Relaxed surfaces of WTe3Ga (P3)

Miller indices refer to the conventional cell with roughly a = 7.1 Å, c = 40.0 Å. A slab's termination, or an adsorbate's site, needn't be the most stable one. Unless it was free, the lattice is the bulk crystal's, which may come from another functional.

A (0001) slab (12 Ga, 36 Te and 12 W atoms), relaxed in r2SCAN+D4 with the first 39 atoms held:
60
Lattice="7.0743 0 0 -3.5371 6.1265 0 0 0 50.7409" pbc="T T F"
Te 2.361 0.004 12.299
Te 5.89 2.043 12.299
Te 2.36 4.08 12.299
Te 0.006 2.041 16.235
Te 3.537 2.042 16.223
Te -1.772 5.101 16.235
Te 1.767 5.111 16.235
W 1.774 1.024 18.032
W 5.301 1.024 18.032
W 0 4.084 18.032
W 3.537 4.078 18.032
Te -0.006 2.041 19.829
Te 3.537 2.042 19.841
Te -1.767 5.111 19.829
Te 1.772 5.101 19.829
Te 4.713 0.007 23.763
Te 1.186 2.041 23.763
Te 4.712 4.079 23.763
Ga -1.175 2.043 25.014
Ga 2.355 4.088 25.014
Ga -1.181 6.122 25.014
Ga -1.175 2.043 27.442
Ga 2.355 4.088 27.442
Ga -1.181 6.122 27.442
Te 4.713 0.007 28.692
Te 1.186 2.041 28.692
Te 4.712 4.079 28.692
Te -0.011 2.042 32.624
Te 3.537 2.042 32.613
Te -1.763 5.115 32.624
Te 1.774 5.096 32.624
W 1.768 1.029 34.42
W 5.3 1.017 34.42
W 0 4.084 34.422
W 3.544 4.081 34.42
Te -0.006 2.041 36.22
Te 3.537 2.042 36.222
Te -1.767 5.111 36.22
Te 1.772 5.101 36.22
Te 2.359 0.001 7.368
Te 5.894 2.042 7.368
Te 2.359 4.083 7.368
Ga 1.177 2.042 8.619
Ga -2.357 4.086 8.619
Ga 1.18 6.125 8.619
Ga 1.177 2.042 11.048
Ga -2.358 4.086 11.048
Ga 1.18 6.125 11.048
Te 1.768 1.021 39.765
Te 5.306 1.021 39.765
Te 0 4.084 39.764
Te 3.537 4.084 39.765
W 0 2.043 41.565
W 3.537 2.042 41.566
W -1.768 5.105 41.565
W 1.768 5.105 41.565
Te 1.768 1.021 43.365
Te 5.306 1.021 43.365
Te 0 4.084 43.365
Te 3.537 4.084 43.365
